Relaxed structures from a DFT study of a free-standing 0.62 nm diameter [0001] nanowire of TaN (P-6m2); 8 atoms per repeat

They can include metastable forms, forms that only their symmetry keeps from distorting, and reference structures, such as a clean host or a free molecule. Many lattices were held, and may come from another functional.

A wire (4 N and 4 Ta atoms), relaxed in PBEsol:
8
Lattice="2.8862 0 0 0 16.6 0 0 -8.3 14.376" pbc="T F F"
N 1.443 3.246 5.392
Ta 0 4.713 5.813
Ta 0 2.048 6.328
N 1.443 6.055 6.541
N 1.443 2.245 7.836
Ta 0 6.252 8.048
Ta 0 3.587 8.563
N 1.443 5.054 8.983

A wire (4 N and 4 Ta atoms), relaxed in r2SCAN:
8
Lattice="2.8862 0 0 0 16.6 0 0 -8.3 14.376" pbc="T F F"
N 1.443 3.236 5.379
Ta 0 4.709 5.821
Ta 0 2.037 6.324
N 1.443 6.07 6.538
N 1.443 2.231 7.838
Ta 0 6.263 8.052
Ta 0 3.591 8.555
N 1.443 5.064 8.997
